Relaxed point defects in SiC (Pnnm)

Each is one defect in a periodic cell, named by the atoms that it adds and removes. Nearby atoms may have rearranged, and its site needn't be the most stable one. Unless it was free, the lattice is the bulk crystal's, which may come from another functional.

One Si vacancy (C72Si71, charge -4), loosely relaxed in r2SCAN:
143
Lattice="0 -10.1849 0 0 -5.0924 9.2352 -16.0146 0 0" pbc="T T T"
Si -6.219 -9.291 0
Si -0.898 -9.269 0.001
C -15.056 -9.228 0.002
C -9.785 -9.183 -0.001
C -4.445 -8.66 0
Si -11.588 -8.52 0
Si -4.425 -6.742 0
C -11.561 -6.62 0
C -6.224 -6.098 0
C -1.098 -6.092 0.001
Si -9.808 -5.99 0
Si -0.848 -4.306 0
Si -6.219 -4.204 0
C -9.796 -4.092 0
C -15.19 -3.671 0
C -4.445 -3.572 -0.001
Si -11.605 -3.451 0
Si -4.428 -1.662 -0.001
C -11.564 -1.536 0
Si -15.081 -1.016 0.001
C -6.219 -1.005 0
C -0.959 -0.994 0
Si -9.802 -0.893 0
Si -3.542 -9.292 1.539
C -12.437 -9.17 1.534
C -7.066 -8.653 1.54
C -1.79 -8.641 1.543
Si -14.248 -8.472 1.525
Si -8.953 -8.531 1.539
Si -7.068 -6.743 1.541
Si -1.759 -6.732 1.504
C -8.939 -6.623 1.541
Si -12.52 -6.005 1.531
Si -3.538 -4.219 1.538
C -12.466 -4.078 1.538
C -7.071 -3.562 1.538
C -1.784 -3.569 1.538
Si -14.278 -3.431 1.512
Si -8.958 -3.443 1.538
Si -7.069 -1.653 1.537
Si -1.758 -1.683 1.526
C -8.944 -1.533 1.537
C -3.561 -1.024 1.536
Si -12.454 -0.876 1.544
C -3.6 -6.121 1.567
C -14.189 -1.521 1.575
C -14.148 -6.691 1.672
Si -15.048 -6.006 3.031
Si -4.43 -11.842 3.071
C -11.558 -11.713 3.082
C -6.219 -11.189 3.073
C -0.941 -11.204 3.069
Si -15.06 -11.059 3.067
Si -9.797 -11.076 3.079
Si -6.222 -9.293 3.079
Si -0.934 -9.292 3.072
C -15.087 -9.167 3.079
C -9.791 -9.18 3.08
C -4.451 -8.66 3.081
Si -11.593 -8.51 3.069
Si -4.448 -6.746 3.086
C -11.535 -6.607 3.088
C -6.236 -6.096 3.091
C -0.945 -6.114 3.083
Si -9.79 -5.984 3.086
Si -6.225 -4.202 3.079
Si -0.929 -4.217 3.068
C -15.078 -4.078 3.08
C -9.792 -4.087 3.079
C -4.451 -3.567 3.077
Si -11.598 -3.442 3.069
Si -7.069 -11.837 4.609
Si -1.76 -11.841 4.619
C -14.241 -11.713 4.593
C -8.933 -11.713 4.609
C -3.565 -11.206 4.61
Si -12.466 -11.077 4.624
Si -3.553 -9.294 4.62
C -12.46 -9.158 4.614
C -7.069 -8.653 4.618
C -1.789 -8.646 4.619
Si -14.261 -8.515 4.618
Si -8.955 -8.529 4.619
Si -7.07 -6.745 4.627
Si -1.761 -6.749 4.616
C -14.24 -6.623 4.641
C -8.933 -6.621 4.626
C -3.565 -6.113 4.624
Si -12.465 -5.985 4.612
Si -3.553 -4.201 4.615
C -12.46 -4.067 4.622
C -7.07 -3.561 4.617
C -1.789 -3.555 4.617
Si -14.26 -3.421 4.619
Si -8.956 -3.437 4.616
Si -4.448 -11.838 6.148
C -11.535 -11.698 6.147
C -6.235 -11.189 6.145
Si -9.789 -11.076 6.149
C -0.946 -11.205 6.152
Si -15.049 -11.098 6.203
Si -6.224 -9.295 6.156
Si -0.93 -9.308 6.167
C -15.08 -9.169 6.155
C -9.792 -9.179 6.156
C -4.451 -8.659 6.157
Si -11.598 -8.535 6.167
Si -4.43 -6.749 6.163
C -11.558 -6.621 6.154
C -6.219 -6.097 6.162
C -0.941 -6.112 6.166
Si -15.06 -5.969 6.167
Si -9.797 -5.984 6.156
Si -6.222 -4.201 6.156
Si -0.934 -4.2 6.164
C -15.087 -4.076 6.157
C -9.791 -4.088 6.155
C -4.451 -3.567 6.153
Si -11.593 -3.417 6.166
C -14.148 -11.784 7.561
Si -3.542 -14.384 7.696
C -12.438 -14.263 7.701
C -7.066 -13.746 7.695
C -1.79 -13.733 7.692
Si -14.248 -13.563 7.711
Si -8.953 -13.623 7.695
Si -7.068 -11.835 7.694
Si -1.759 -11.824 7.732
C -8.939 -11.715 7.694
C -3.599 -11.214 7.667
Si -12.52 -11.097 7.703
Si -3.538 -9.311 7.696
C -12.467 -9.17 7.697
C -7.071 -8.654 7.697
C -1.785 -8.661 7.697
Si -14.279 -8.523 7.723
Si -8.958 -8.536 7.698
Si -1.758 -6.775 7.708
Si -7.069 -6.746 7.698
C -14.189 -6.613 7.658
C -8.943 -6.626 7.697
C -3.561 -6.115 7.698
Si -12.454 -5.969 7.691

One Si vacancy (C72Si71, charge -3, atomic moments summing to 0.5 μB), loosely relaxed in r2SCAN:
143
Lattice="0 -10.1849 0 0 -5.0924 9.2352 -16.0146 0 0" pbc="T T T"
Si -6.22 -9.29 0
Si -0.908 -9.279 -0.001
C -15.062 -9.223 0.002
C -9.786 -9.184 0
Si -11.583 -8.525 0.001
C -11.558 -6.622 0.001
C -6.226 -6.096 0
Si -9.801 -5.988 0
Si -0.855 -4.268 -0.001
Si -6.221 -4.201 -0.001
C -9.796 -4.091 0
C -15.178 -3.697 0.003
Si -11.6 -3.448 0.001
C -11.566 -1.534 0.001
Si -15.081 -1.009 0.001
C -6.22 -1.002 0
Si -9.798 -0.894 0
Si -3.547 -9.291 1.537
C -12.439 -9.172 1.536
C -7.066 -8.652 1.539
C -1.787 -8.64 1.541
Si -14.246 -8.497 1.524
Si -8.951 -8.533 1.54
Si -7.069 -6.742 1.541
Si -1.763 -6.738 1.52
C -8.941 -6.624 1.54
Si -12.499 -5.997 1.527
Si -3.545 -4.21 1.537
C -12.466 -4.077 1.539
C -7.071 -3.56 1.538
C -1.787 -3.565 1.537
Si -14.272 -3.427 1.517
Si -8.956 -3.443 1.538
Si -7.069 -1.652 1.537
Si -1.763 -1.677 1.528
C -8.945 -1.533 1.538
C -3.56 -1.02 1.537
Si -12.451 -0.881 1.547
C -3.589 -6.116 1.557
C -14.192 -1.522 1.578
C -14.149 -6.695 1.66
Si -15.059 -5.995 3.037
Si -4.434 -11.839 3.072
C -11.559 -11.716 3.084
C -6.221 -11.188 3.075
C -0.94 -11.203 3.07
Si -15.062 -11.064 3.076
Si -9.794 -11.078 3.081
Si -6.224 -9.292 3.078
Si -0.935 -9.292 3.073
C -15.085 -9.17 3.082
C -9.791 -9.182 3.08
C -4.449 -8.658 3.079
Si -11.587 -8.519 3.072
Si -4.444 -6.745 3.083
C -11.544 -6.614 3.083
C -6.229 -6.095 3.086
C -0.944 -6.11 3.082
Si -9.79 -5.986 3.083
Si -6.225 -4.201 3.078
Si -0.933 -4.209 3.067
C -15.079 -4.077 3.079
C -9.793 -4.089 3.079
C -4.451 -3.564 3.077
Si -11.594 -3.444 3.072
Si -7.069 -11.836 4.613
Si -1.764 -11.841 4.616
C -14.238 -11.72 4.609
C -8.937 -11.716 4.613
C -3.563 -11.204 4.611
Si -12.461 -11.081 4.626
Si -3.556 -9.292 4.618
C -12.458 -9.165 4.615
C -7.069 -8.653 4.618
C -1.789 -8.645 4.618
Si -14.254 -8.522 4.619
Si -8.953 -8.532 4.619
Si -7.068 -6.744 4.622
Si -1.764 -6.749 4.616
C -14.236 -6.629 4.629
C -8.936 -6.624 4.623
C -3.563 -6.111 4.622
Si -12.46 -5.989 4.612
Si -3.556 -4.2 4.614
C -12.458 -4.073 4.622
C -7.069 -3.56 4.617
C -1.789 -3.553 4.616
Si -14.253 -3.429 4.619
Si -8.953 -3.44 4.617
Si -4.445 -11.838 6.149
C -6.23 -11.188 6.148
C -0.946 -11.201 6.15
C -11.547 -11.705 6.156
Si -15.062 -11.09 6.199
Si -9.791 -11.078 6.154
Si -6.225 -9.293 6.156
Si -0.933 -9.3 6.166
C -15.081 -9.169 6.157
C -9.793 -9.182 6.157
C -4.45 -8.657 6.156
Si -11.594 -8.537 6.165
Si -4.434 -6.747 6.16
C -11.559 -6.624 6.154
C -6.22 -6.095 6.16
C -0.94 -6.11 6.162
Si -15.062 -5.974 6.158
Si -9.794 -5.986 6.155
Si -6.224 -4.2 6.156
Si -0.935 -4.2 6.16
C -15.085 -4.078 6.156
C -9.791 -4.09 6.156
C -4.449 -3.566 6.153
Si -11.588 -3.427 6.165
C -14.156 -11.789 7.577
Si -3.547 -14.383 7.696
C -12.441 -14.264 7.702
C -7.066 -13.745 7.695
C -1.787 -13.732 7.692
Si -14.247 -13.589 7.711
Si -8.951 -13.625 7.696
Si -7.069 -11.835 7.694
Si -1.766 -11.829 7.711
C -8.941 -11.717 7.696
C -3.591 -11.208 7.675
Si -12.504 -11.09 7.713
Si -3.545 -9.302 7.696
C -12.467 -9.17 7.699
C -7.07 -8.653 7.696
C -1.787 -8.656 7.697
Si -14.274 -8.52 7.721
Si -8.955 -8.535 7.697
Si -1.762 -6.769 7.705
Si -7.069 -6.745 7.697
C -14.194 -6.615 7.658
C -8.944 -6.626 7.697
C -3.559 -6.112 7.695
Si -12.451 -5.974 7.69
C -4.445 -13.749 9.234
Si -4.433 -11.833 9.234
C -1.109 -11.165 9.232
C -4.446 -8.659 9.234
Si -4.431 -6.749 9.234
C -0.957 -6.091 9.234

One interstitial C atom (C73Si72, charge +2), relaxed in r2SCAN:
145
Lattice="0 -10.1849 0 0 -5.0924 9.2352 -16.0146 0 0" pbc="T T T"
Si -6.191 -9.265 0.05
C -11.627 -6.594 0.007
C -0.924 -6.113 0
Si -6.219 -4.32 0.029
C -9.866 -4.014 0.012
Si -11.633 -3.389 0.003
C -6.214 -0.999 0
Si -9.804 -0.848 0.011
Si -4.293 -6.786 0.051
C -6.025 -6.186 0.104
Si -9.92 -5.887 0.065
Si -3.543 -9.322 1.546
C -12.463 -9.142 1.53
C -1.782 -8.65 1.536
Si -14.251 -8.511 1.532
Si -8.967 -8.504 1.528
C -14.241 -6.619 1.541
C -8.936 -6.585 1.502
Si -3.561 -4.216 1.531
C -12.48 -4.047 1.541
C -7.092 -3.579 1.501
C -1.796 -3.556 1.525
Si -14.257 -3.416 1.536
Si -8.978 -3.407 1.535
Si -7.073 -1.662 1.53
Si -1.764 -1.665 1.523
C -14.221 -1.524 1.526
C -8.94 -1.5 1.535
C -3.557 -1.042 1.52
Si -12.456 -0.861 1.531
C -7.088 -8.664 1.554
Si -7.041 -6.769 1.551
Si -1.728 -6.757 1.554
C -3.49 -6.121 1.574
Si -12.486 -5.956 1.552
C -0.918 -11.205 3.049
Si -4.419 -11.86 3.061
C -11.566 -11.684 3.069
C -6.21 -11.207 3.057
Si -15.071 -11.063 3.057
Si -9.787 -11.046 3.075
Si -6.231 -9.313 3.084
Si -0.94 -9.299 3.072
C -15.085 -9.155 3.069
C -9.808 -9.15 3.065
C -4.454 -8.677 3.073
Si -11.594 -8.503 3.068
Si -4.42 -6.766 3.079
C -11.566 -6.593 3.071
C -6.211 -6.115 3.086
C -0.918 -6.112 3.091
Si -15.071 -5.97 3.082
Si -9.788 -5.952 3.066
Si -6.232 -4.22 3.054
Si -0.94 -4.206 3.067
C -15.085 -4.062 3.07
C -9.808 -4.058 3.073
C -4.454 -3.586 3.068
Si -11.594 -3.41 3.072
Si -7.042 -11.863 4.591
Si -1.727 -11.851 4.584
C -14.242 -11.712 4.599
C -8.937 -11.678 4.638
C -3.49 -11.215 4.566
Si -12.487 -11.05 4.588
Si -3.56 -9.31 4.607
C -12.481 -9.141 4.599
C -7.093 -8.674 4.639
C -1.796 -8.649 4.615
Si -14.258 -8.509 4.605
Si -8.979 -8.501 4.605
Si -7.074 -6.757 4.612
Si -1.764 -6.759 4.617
C -14.223 -6.618 4.613
C -8.94 -6.594 4.606
C -3.558 -6.136 4.621
Si -12.458 -5.955 4.608
Si -3.542 -4.232 4.594
C -12.463 -4.051 4.609
C -7.087 -3.575 4.586
C -1.781 -3.56 4.605
Si -14.251 -3.419 4.608
Si -8.966 -3.41 4.61
C -6.026 -11.279 6.037
Si -4.295 -11.88 6.089
C -11.627 -11.687 6.133
C -0.925 -11.206 6.14
Si -15.073 -11.061 6.143
Si -9.922 -10.979 6.076
Si -6.219 -9.412 6.112
Si -0.943 -9.297 6.148
C -15.087 -9.153 6.146
C -9.868 -9.106 6.128
Si -11.635 -8.483 6.138
C -6.214 -6.093 6.14
Si -15.072 -5.972 6.149
Si -9.806 -5.94 6.128
Si -6.19 -4.172 6.09
Si -0.934 -4.205 6.146
C -15.079 -4.064 6.148
C -4.407 -3.596 6.141
Si -11.6 -3.409 6.147
C -4.486 -8.677 6.171
Si -4.427 -6.769 6.162
C -11.573 -6.579 6.152
C -0.934 -6.112 6.151
C -9.795 -4.037 6.162
Si -3.531 -14.416 7.688
C -12.465 -14.226 7.687
C -7.056 -13.748 7.687
C -1.774 -13.743 7.688
Si -14.252 -13.6 7.688
Si -8.958 -13.514 7.685
Si -6.553 -11.948 7.689
Si -1.731 -11.851 7.688
C -14.243 -11.708 7.688
C -9.124 -11.538 7.686
C -3.516 -11.23 7.687
Si -12.488 -11.043 7.687
C -7.903 -10.807 7.689
C -7.419 -9.403 7.689
Si -3.557 -9.317 7.687
C -12.48 -9.134 7.688
C -1.794 -8.653 7.687
Si -14.263 -8.507 7.688
Si -9.035 -8.492 7.687
Si -1.761 -6.76 7.687
C -14.229 -6.615 7.687
C -8.912 -6.584 7.686
Si -7.133 -6.245 7.688
C -3.553 -6.132 7.688
Si -12.465 -5.945 7.687
Si -0.934 -14.389 9.231
C -15.079 -14.249 9.227
C -9.795 -14.221 9.21
C -4.409 -13.778 9.233
Si -11.6 -13.593 9.227
Si -15.072 -11.061 9.232
Si -0.943 -9.296 9.227
C -15.087 -9.152 9.23
C -4.487 -8.675 9.203
Si -4.426 -6.767 9.214
C -11.572 -6.578 9.221
C -0.933 -6.112 9.223
Si -15.071 -5.972 9.226

One interstitial C atom (C73Si72, charge +4), loosely relaxed in r2SCAN:
145
Lattice="0 -10.1849 0 0 -5.0924 9.2352 -16.0146 0 0" pbc="T T T"
C -9.794 -9.193 0.001
Si -4.446 -6.745 0.004
C -11.568 -6.63 0.002
C -6.221 -6.093 0
C -0.946 -6.11 0.002
Si -15.098 -6.01 0.009
Si -6.218 -4.204 0
Si -0.974 -4.213 0.027
C -15.101 -4.099 0.048
C -4.437 -3.556 0.001
Si -4.441 -1.647 0.001
C -6.218 -0.998 0.002
C -0.945 -1.01 0.001
Si -15.102 -0.874 0.024
Si -11.512 -3.406 0.082
Si -3.577 -9.29 1.532
C -7.067 -8.654 1.544
C -1.795 -8.636 1.534
Si -14.251 -8.528 1.512
Si -8.932 -8.537 1.532
Si -7.056 -6.744 1.541
Si -1.799 -6.746 1.544
C -14.234 -6.642 1.538
C -8.949 -6.633 1.536
C -3.563 -6.103 1.538
Si -12.465 -6.003 1.529
Si -3.577 -4.198 1.545
C -12.467 -4.09 1.515
C -7.068 -3.562 1.532
C -1.795 -3.544 1.543
Si -8.934 -3.444 1.543
Si -7.056 -1.652 1.536
Si -1.799 -1.654 1.532
C -14.233 -1.549 1.54
C -8.95 -1.54 1.54
C -3.563 -1.01 1.538
Si -12.464 -0.911 1.547
C -12.466 -9.184 1.561
Si -14.251 -3.435 1.566
C -15.101 -9.192 3.029
Si -11.508 -8.498 2.99
Si -4.446 -11.837 3.072
C -11.568 -11.722 3.075
C -6.221 -11.186 3.076
C -0.945 -11.202 3.074
Si -15.098 -11.103 3.069
Si -9.771 -11.094 3.081
Si -6.218 -9.296 3.076
Si -0.974 -9.305 3.051
C -9.805 -9.196 3.099
C -4.437 -8.649 3.075
Si -4.441 -6.739 3.076
C -11.573 -6.636 3.083
C -6.218 -6.091 3.075
C -0.945 -6.103 3.077
Si -15.102 -5.967 3.054
Si -9.756 -5.991 3.079
Si -6.226 -4.201 3.078
Si -0.963 -4.192 3.08
C -15.086 -4.078 3.079
C -9.795 -4.101 3.074
C -4.45 -3.558 3.078
Si -11.555 -3.461 3.076
Si -14.34 -8.438 4.463
C -14.241 -11.754 4.61
Si -7.054 -11.839 4.615
Si -1.802 -11.847 4.594
C -8.944 -11.726 4.613
Si -12.449 -11.222 4.624
C -3.561 -11.196 4.617
Si -3.591 -9.294 4.614
C -7.045 -8.648 4.613
C -1.758 -8.631 4.613
Si -8.894 -8.535 4.607
Si -7.042 -6.738 4.615
Si -1.791 -6.725 4.616
C -14.241 -6.614 4.606
C -8.935 -6.634 4.616
C -3.561 -6.104 4.616
Si -12.445 -5.988 4.611
Si -3.58 -4.195 4.618
C -12.457 -4.092 4.61
C -7.065 -3.561 4.615
Si -14.247 -3.475 4.612
C -1.79 -3.542 4.62
Si -8.927 -3.447 4.614
C -12.564 -9.224 4.851
C -11.552 -11.759 6.155
Si -4.447 -11.838 6.155
Si -15.101 -11.22 6.155
C -6.222 -11.184 6.156
C -0.93 -11.19 6.156
Si -9.754 -11.109 6.156
Si -1.117 -9.351 6.156
C -13.293 -9.287 6.159
Si -6.22 -9.295 6.155
C -14.764 -9.22 6.159
C -9.719 -9.209 6.156
C -4.439 -8.648 6.156
Si -11.347 -8.427 6.156
Si -4.44 -6.737 6.156
C -11.541 -6.596 6.156
C -6.216 -6.089 6.156
C -0.943 -6.105 6.156
Si -15.104 -5.977 6.156
Si -9.729 -5.965 6.156
Si -6.225 -4.198 6.156
Si -0.963 -4.195 6.155
C -15.081 -4.08 6.156
C -9.775 -4.095 6.155
C -4.448 -3.557 6.156
Si -11.544 -3.487 6.155
C -12.564 -9.215 7.468
Si -3.58 -14.38 7.693
C -12.458 -14.276 7.7
Si -14.248 -13.66 7.7
C -7.064 -13.746 7.696
C -1.789 -13.727 7.691
Si -8.927 -13.632 7.697
C -14.242 -11.753 7.702
Si -7.053 -11.839 7.696
Si -1.803 -11.848 7.718
C -8.944 -11.726 7.699
Si -12.45 -11.223 7.686
C -3.561 -11.196 7.694
Si -3.591 -9.295 7.697
C -7.045 -8.648 7.699
C -1.757 -8.632 7.7
Si -8.894 -8.534 7.704
Si -7.042 -6.738 7.696
Si -1.79 -6.726 7.696
C -14.241 -6.613 7.707
C -8.936 -6.633 7.696
C -3.56 -6.104 7.696
Si -12.445 -5.988 7.7
Si -14.342 -8.434 7.851
Si -6.226 -14.386 9.234
Si -0.963 -14.376 9.232
C -15.086 -14.263 9.233
C -4.45 -13.743 9.233
Si -11.554 -13.647 9.233
Si -9.77 -11.093 9.231
C -9.806 -9.195 9.21
C -11.574 -6.636 9.229
Si -9.757 -5.991 9.232

One interstitial C atom (C73Si72, charge -2), loosely relaxed in r2SCAN:
145
Lattice="0 -10.1849 0 0 -5.0924 9.2352 -16.0146 0 0" pbc="T T T"
C -6.185 -6.042 0.032
Si -0.943 -4.201 0
C -9.902 -4.111 0.027
Si -11.629 -3.46 0.008
Si -4.422 -1.641 0.014
C -6.191 -0.965 0.026
Si -6.067 -4.153 0.092
C -4.3 -3.536 0.066
Si -3.572 -9.278 1.531
C -12.461 -9.19 1.521
C -7.067 -8.633 1.538
C -1.782 -8.64 1.529
Si -14.236 -8.548 1.523
Si -8.943 -8.545 1.517
C -14.246 -6.655 1.533
Si -7.063 -6.725 1.52
Si -1.784 -6.749 1.537
C -8.96 -6.633 1.515
C -3.546 -6.104 1.542
Si -12.469 -6.009 1.532
C -12.493 -4.097 1.547
Si -14.253 -3.455 1.542
Si -8.946 -3.459 1.507
Si -1.778 -1.653 1.541
C -14.237 -1.561 1.528
C -8.947 -1.552 1.527
Si -7.055 -1.642 1.534
C -3.545 -0.998 1.549
Si -12.452 -0.912 1.524
Si -3.505 -4.194 1.574
C -7.056 -3.545 1.554
C -1.737 -3.545 1.562
C -15.086 -9.186 3.048
Si -4.441 -11.825 3.081
C -11.575 -11.733 3.064
C -6.221 -11.173 3.077
C -0.935 -11.2 3.073
Si -15.082 -11.091 3.064
Si -9.783 -11.092 3.066
Si -6.232 -9.276 3.081
Si -0.939 -9.295 3.059
C -9.801 -9.197 3.057
Si -11.58 -8.554 3.061
C -4.44 -8.645 3.071
Si -4.446 -6.736 3.074
C -11.579 -6.641 3.067
C -6.226 -6.083 3.08
C -0.938 -6.108 3.074
Si -15.082 -6.001 3.072
Si -9.786 -6 3.064
Si -6.228 -4.192 3.093
Si -0.925 -4.202 3.09
C -15.072 -4.097 3.083
C -9.791 -4.103 3.064
C -4.434 -3.554 3.087
Si -11.572 -3.461 3.067
Si -7.049 -11.828 4.632
Si -1.779 -11.841 4.608
C -14.249 -11.748 4.602
C -8.953 -11.725 4.615
C -3.537 -11.2 4.606
Si -12.474 -11.1 4.598
Si -3.539 -9.288 4.601
C -12.52 -9.19 4.569
Si -8.965 -8.553 4.62
C -7.071 -8.633 4.616
C -1.755 -8.641 4.593
Si -14.268 -8.547 4.587
Si -1.784 -6.75 4.608
C -14.242 -6.653 4.607
Si -7.065 -6.74 4.623
C -8.956 -6.642 4.601
C -3.553 -6.102 4.609
Si -12.457 -6.002 4.605
Si -3.566 -4.198 4.626
C -12.458 -4.096 4.607
C -1.777 -3.55 4.618
Si -14.233 -3.455 4.611
Si -8.94 -3.453 4.616
C -7.065 -3.549 4.622
C -11.614 -11.747 6.133
C -6.143 -11.2 6.11
Si -15.088 -11.093 6.145
Si -9.838 -11.087 6.135
Si -0.945 -9.295 6.145
C -15.084 -9.186 6.139
C -9.98 -9.203 6.06
C -4.378 -8.652 6.105
Si -11.671 -8.548 6.106
Si -4.445 -6.759 6.143
C -11.592 -6.64 6.143
C -6.211 -6.068 6.139
Si -15.084 -6.001 6.147
Si -9.778 -6.023 6.15
C -15.075 -4.095 6.149
C -9.793 -4.127 6.149
Si -11.565 -3.469 6.147
Si -4.429 -11.85 6.151
C -0.945 -11.203 6.151
Si -6.244 -9.304 6.168
C -0.944 -6.109 6.15
Si -6.243 -4.171 6.186
Si -0.942 -4.201 6.155
C -4.429 -3.568 6.159
C -7.684 -9.523 7.433
Si -9.168 -8.641 7.634
Si -3.571 -14.383 7.694
C -12.461 -14.284 7.684
C -7.086 -13.774 7.699
C -1.781 -13.733 7.692
Si -14.237 -13.64 7.686
Si -8.906 -13.638 7.684
C -9.063 -11.781 7.675
Si -1.79 -11.836 7.693
C -14.25 -11.748 7.686
Si -7.228 -11.321 7.667
C -3.553 -11.192 7.691
Si -12.47 -11.104 7.682
Si -3.562 -9.276 7.682
C -12.496 -9.19 7.684
Si -14.259 -8.55 7.687
C -1.765 -8.641 7.689
Si -1.787 -6.752 7.69
C -14.242 -6.655 7.686
C -8.927 -6.735 7.676
Si -7.006 -6.736 7.711
C -3.557 -6.107 7.693
Si -12.459 -6.005 7.684
C -6.587 -8.508 7.801
Si -0.945 -14.386 9.227
C -15.077 -14.279 9.223
C -9.792 -14.314 9.217
Si -6.244 -14.348 9.211
Si -11.565 -13.655 9.22
C -4.439 -13.734 9.229
Si -4.451 -11.827 9.224
C -11.607 -11.745 9.231
C -0.945 -11.201 9.232
Si -15.087 -11.093 9.228
Si -9.83 -11.096 9.217
C -15.083 -9.186 9.232
C -11.581 -6.644 9.22
C -0.943 -6.109 9.231
Si -15.083 -6 9.225
Si -9.771 -6.027 9.209

One interstitial C atom (C73Si72, charge -4), loosely relaxed in r2SCAN:
145
Lattice="0 -10.1849 0 0 -5.0924 9.2352 -16.0146 0 0" pbc="T T T"
C -9.809 -9.276 0.04
Si -11.551 -8.545 0.002
C -11.631 -6.638 0.033
C -0.936 -6.101 0
Si -9.83 -6.036 0.012
C -15.078 -4.082 -0.001
Si -6.182 -4.145 0.014
C -4.38 -3.546 0.033
Si -4.463 -1.638 0.001
C -6.204 -0.906 0.04
Si -3.582 -9.274 1.531
C -12.467 -9.184 1.534
C -7.07 -8.617 1.541
C -1.788 -8.633 1.532
Si -14.232 -8.539 1.535
Si -8.953 -8.549 1.533
Si -7.084 -6.717 1.518
Si -1.791 -6.739 1.534
C -14.253 -6.644 1.546
C -3.559 -6.097 1.531
C -12.455 -4.086 1.531
Si -8.93 -3.466 1.519
C -1.76 -3.54 1.547
Si -14.223 -3.445 1.534
C -14.227 -1.55 1.531
C -8.946 -1.566 1.543
Si -7.061 -1.633 1.533
Si -1.782 -1.645 1.535
C -3.548 -0.999 1.535
Si -12.432 -0.909 1.532
C -8.973 -6.64 1.558
Si -12.468 -5.996 1.551
Si -3.544 -4.187 1.551
C -7.039 -3.541 1.557
Si -4.439 -11.816 3.079
C -11.569 -11.724 3.075
C -6.211 -11.168 3.062
C -0.922 -11.195 3.062
Si -15.067 -11.079 3.068
Si -9.769 -11.098 3.093
Si -6.246 -9.269 3.092
Si -0.947 -9.289 3.068
C -15.093 -9.173 3.062
C -9.805 -9.199 3.06
Si -11.575 -8.552 3.079
C -4.445 -8.643 3.074
Si -4.456 -6.736 3.07
C -11.587 -6.635 3.086
C -6.224 -6.078 3.07
C -0.946 -6.099 3.076
Si -15.086 -5.992 3.078
Si -9.791 -5.991 3.085
Si -6.222 -4.193 3.085
Si -0.928 -4.192 3.079
C -15.068 -4.085 3.076
C -9.79 -4.105 3.067
C -4.427 -3.548 3.086
Si -11.557 -3.448 3.07
C -8.927 -11.751 4.6
Si -7.029 -11.844 4.616
Si -1.761 -11.831 4.601
C -14.237 -11.731 4.607
C -3.504 -11.192 4.59
Si -12.43 -11.087 4.634
Si -3.584 -9.28 4.634
C -12.512 -9.176 4.59
C -7.085 -8.616 4.598
C -1.777 -8.637 4.607
Si -14.253 -8.538 4.601
Si -8.985 -8.524 4.617
Si -7.074 -6.735 4.62
Si -1.794 -6.746 4.613
C -14.246 -6.64 4.613
C -8.957 -6.614 4.606
C -3.56 -6.108 4.609
Si -12.455 -5.978 4.621
Si -3.559 -4.204 4.621
C -12.454 -4.075 4.609
C -7.057 -3.567 4.606
C -1.767 -3.544 4.614
Si -14.221 -3.437 4.613
Si -8.94 -3.447 4.622
Si -4.382 -11.863 6.123
C -11.565 -11.715 6.143
C -6.065 -11.293 6.07
C -9.953 -9.074 6.066
C -4.449 -8.653 6.142
Si -11.634 -8.505 6.122
C -6.214 -6.04 6.134
C -9.799 -4.143 6.136
C -0.932 -11.196 6.152
Si -15.07 -11.081 6.151
Si -9.548 -10.97 6.235
Si -6.468 -9.396 6.235
Si -0.945 -9.287 6.152
C -15.082 -9.172 6.152
Si -4.475 -6.77 6.155
C -11.612 -6.606 6.155
C -0.944 -6.1 6.154
Si -15.078 -5.991 6.156
Si -9.785 -6.021 6.163
Si -6.229 -4.162 6.163
Si -0.936 -4.192 6.156
C -15.07 -4.084 6.154
C -4.403 -3.577 6.155
Si -11.538 -3.413 6.156
C -8.008 -10.178 6.881
Si -7.23 -11.645 7.622
Si -8.784 -8.714 7.622
Si -3.57 -14.384 7.695
C -12.45 -14.262 7.697
Si -8.976 -13.728 7.719
C -7.089 -13.725 7.685
C -1.777 -13.727 7.695
Si -14.219 -13.623 7.692
Si -1.784 -11.828 7.696
C -14.236 -11.732 7.693
C -3.541 -11.19 7.686
Si -12.424 -11.094 7.672
Si -3.59 -9.273 7.671
C -12.474 -9.178 7.687
C -1.778 -8.635 7.694
Si -14.231 -8.54 7.696
Si -1.795 -6.745 7.692
C -14.237 -6.641 7.695
C -8.924 -6.644 7.685
Si -7.034 -6.64 7.719
C -3.564 -6.105 7.697
Si -12.445 -5.984 7.695
C -9.212 -11.978 7.807
C -6.795 -8.386 7.812
Si -0.94 -14.378 9.231
C -15.076 -14.267 9.229
Si -6.245 -14.318 9.224
C -4.44 -13.713 9.226
Si -4.476 -11.805 9.209
Si -15.073 -11.082 9.232
C -6.235 -11.148 9.224
Si -0.941 -9.286 9.232
C -9.779 -9.22 9.223
Si -11.537 -8.563 9.208
C -11.575 -6.654 9.225
C -0.938 -6.101 9.23
Si -15.074 -5.99 9.231
Si -9.77 -6.049 9.224
